Relaxed structures from a DFT study of these cases:
- the reaction N-H* + HfCp(NMe2)3 → N-Hf(C5H5)(NMe2)2* + HNMe2 (HfCp(NMe2)3 = (cyclopentadienyl)tris(dimethylamido)hafnium) at a full inhibitor layer of acetic acid (bound by AcOH + NH2* → C2H3O2* + NH3; 4.3 per nm²), less one molecule per cell, on amorphous Si3N4 with 4.3 NH2 and 4.3 NH per nm²
- (cyclopentadienyl)tris(dimethylamido)hafnium adsorbed on a full inhibitor layer of acetic acid (bound by AcOH + NH2* → C2H3O2* + NH3; 4.3 per nm²), less one molecule per cell, on amorphous Si3N4 with 4.3 NH2 and 4.3 NH per nm²
- the reaction [C2H3O2]* + HfCp(NMe2)3 → NMe2* + [C2H3O2]Hf(C5H5)(NMe2)2 (HfCp(NMe2)3 = (cyclopentadienyl)tris(dimethylamido)hafnium) at a full inhibitor layer of acetic acid (bound by AcOH + NH2* → C2H3O2* + NH3; 4.3 per nm²) on amorphous Si3N4 with 4.3 NH2 and 4.3 NH per nm²
- the reaction [C2H3O2]* + HfCp(NMe2)3 → NMe2* + [C2H3O2]Hf(C5H5)(NMe2)2 (HfCp(NMe2)3 = (cyclopentadienyl)tris(dimethylamido)hafnium) at a full inhibitor layer of acetic acid (bound by AcOH + NH2* → C2H3O2* + NH3; 4.3 per nm²), less one molecule per cell, on amorphous Si3N4 with 4.3 NH2 and 4.3 NH per nm²
- the reaction N-H* + HfCp(NMe2)3 → N-Hf(C5H5)(NMe2)2* + HNMe2 (HfCp(NMe2)3 = (cyclopentadienyl)tris(dimethylamido)hafnium) at a full inhibitor layer of acetic acid (bound by AcOH + NH2* → C2H3O2* + NH3; 4.3 per nm²) on amorphous Si3N4 with 4.3 NH2 and 4.3 NH per nm²
- (cyclopentadienyl)tris(dimethylamido)hafnium adsorbed on a full inhibitor layer of acetic acid (bound by AcOH + NH2* → C2H3O2* + NH3; 4.3 per nm²) on amorphous Si3N4 with 4.3 NH2 and 4.3 NH per nm²

They can include metastable forms and reference structures, such as a clean host or a free molecule. Learned potentials proposed many of the starting structures, and made any amorphous part.

A slab (C8H35N43O6Si31), relaxed in r2SCAN+rVV10 with the first 39 atoms held:
123
Lattice="10.7284 0 0 0.5929 10.8538 0 0 0 30" pbc="T T F"
H 2.188 4.547 6
H 5.754 2.33 6.18
H 10.494 4.261 6.169
H 3.997 7.335 6.398
H 6.981 8.052 6.417
H 3.483 2.948 6.589
H 6.258 10.457 6.727
H 5.228 4.859 6.786
Si 1.007 4.577 6.898
H 1.956 8.568 7.009
H 10.335 1.802 7.178
N 3.734 6.919 7.282
Si 5.192 1.868 7.478
N 3.711 2.662 7.536
N 8.811 6.255 7.483
H 2.967 10.382 7.474
N 5.474 0.144 7.553
H 8.732 0.884 7.606
H 11.187 8.916 7.608
N 0.959 6.191 7.706
Si 7.428 7.49 7.714
N 8.138 0.096 7.828
Si 4.791 5.75 7.882
Si 2.231 7.385 7.867
N 10.335 8.554 8.019
N 1.193 3.546 8.275
Si 10.277 6.88 8.401
N 3.258 10.443 8.433
Si 10.619 2.415 8.501
N 6.178 6.616 8.522
Si 6.697 0.455 8.707
N 6.376 2.136 8.839
Si 2.889 3.427 8.774
Si 9.291 9.658 8.783
Si 8.696 4.95 8.914
N 7.897 8.588 8.904
N 9.094 3.269 8.985
N 3.942 4.813 9.137
N 2.371 7.853 9.543
Si 2.257 0.795 9.617
N 0.537 1.142 9.567
Si 3.483 9.261 9.634
Si 7.492 3.033 9.833
N 9.801 5.959 9.783
N 7.271 4.74 9.885
N 3.076 2.266 9.998
N 4.979 8.638 10.027
Si 6.639 8.915 10.038
Si 6.423 6.199 10.214
N 7.105 10.529 10.344
N 9.644 10.517 10.317
Si 3.935 5.09 10.828
N 3.413 10.559 10.807
Si 10.519 0.274 10.908
Si 1.964 7.072 11.104
N 7.052 7.582 11.08
N 5.012 6.29 11.239
N 2.307 5.343 11.279
Si 10.035 5.749 11.446
N 7.755 2.46 11.457
Si 8.428 10.321 11.513
Si 3.658 2.453 11.618
N 4.658 3.792 11.634
Si 4.696 7.941 11.637
N 0.954 9.689 11.625
N 11.106 7.061 11.736
N 10.531 4.108 11.797
N 4.736 1.256 12.187
N 3.029 7.994 12.151
N 10.467 1.37 12.276
Si 9.409 2.786 12.299
Si 1.442 4.228 12.31
Si 4.362 10.703 12.262
Si 10.634 8.568 12.43
N 8.951 8.849 12.377
Si 6.436 1.717 12.476
N 8.724 6.004 12.506
Si 7.936 7.479 12.507
N 2.224 2.705 12.579
H 4.908 4.106 12.569
N 5.273 9.28 12.602
N 7.385 0.376 12.894
Si 2.132 9.367 12.852
Si 1.255 1.408 13.241
H 8.645 5.329 13.27
N 2.935 10.832 13.317
H 5.567 9.147 13.56
H 7.802 10.679 13.721
O 6.245 2.75 13.807
N 8.989 3.344 13.859
O 1.312 4.962 13.852
O 6.956 7.542 13.871
N 0.856 8.789 13.878
O 3.513 5.206 14.208
H 8.226 2.933 14.368
H 9.796 3.468 14.46
C 2.36 5.351 14.568
H 0.942 8.092 14.602
H 9.718 0.755 14.797
N 0.791 1.837 14.837
C 5.8 2.271 14.992
C 7.066 6.914 15.066
O 5.592 1.096 15.187
H 2.644 2.749 15.221
O 8.028 6.269 15.397
H 4.988 6.664 15.38
C 10.485 1.06 15.509
H 4.894 4.078 15.625
C 1.865 2.199 15.751
C 1.991 5.971 15.886
C 5.836 7.126 15.894
H 0.165 0.153 15.974
C 5.631 3.363 15.999
H 0.914 6.058 16.013
H 2.468 6.949 15.967
H 5.629 8.194 15.982
H 6.569 3.914 16.108
H 2.332 1.318 16.213
H 10.014 1.664 16.294
H 1.472 2.835 16.553
H 2.403 5.351 16.685
H 5.965 6.686 16.878
H 5.317 2.945 16.951

A molecule (C11H20HfN2O2), relaxed in r2SCAN+rVV10:
36
C11H20HfN2O2
C -0.256 -0.134 -4.138
C -0.215 -0.207 -2.647
O -1.266 -0.344 -1.961
O 0.903 -0.134 -2.038
H -1.279 -0.161 -4.501
H 0.31 -0.97 -4.551
H 0.24 0.779 -4.468
Hf -0.023 -0.299 -0.028
C -1.237 -2.482 0.132
C 0.088 -2.816 -0.247
C 0.945 -2.475 0.82
C 0.153 -1.915 1.853
C -1.199 -1.935 1.431
H -2.115 -2.588 -0.487
H 0.39 -3.237 -1.194
H 2.018 -2.588 0.83
H 0.51 -1.54 2.8
H -2.045 -1.568 1.992
C 1.961 1.812 0.04
N 1.664 0.559 0.719
C 2.73 0.231 1.633
H 1.144 2.109 -0.625
H 2.102 2.63 0.762
H 2.872 1.737 -0.569
H 2.859 1.018 2.392
H 2.534 -0.704 2.154
H 3.694 0.134 1.111
C -2.731 1.113 0.29
N -1.313 1.16 0.596
C -1.063 2.165 1.61
H -3.083 2.076 -0.108
H -2.951 0.352 -0.457
H -3.329 0.901 1.191
H -0.008 2.19 1.878
H -1.642 1.967 2.526
H -1.358 3.165 1.259
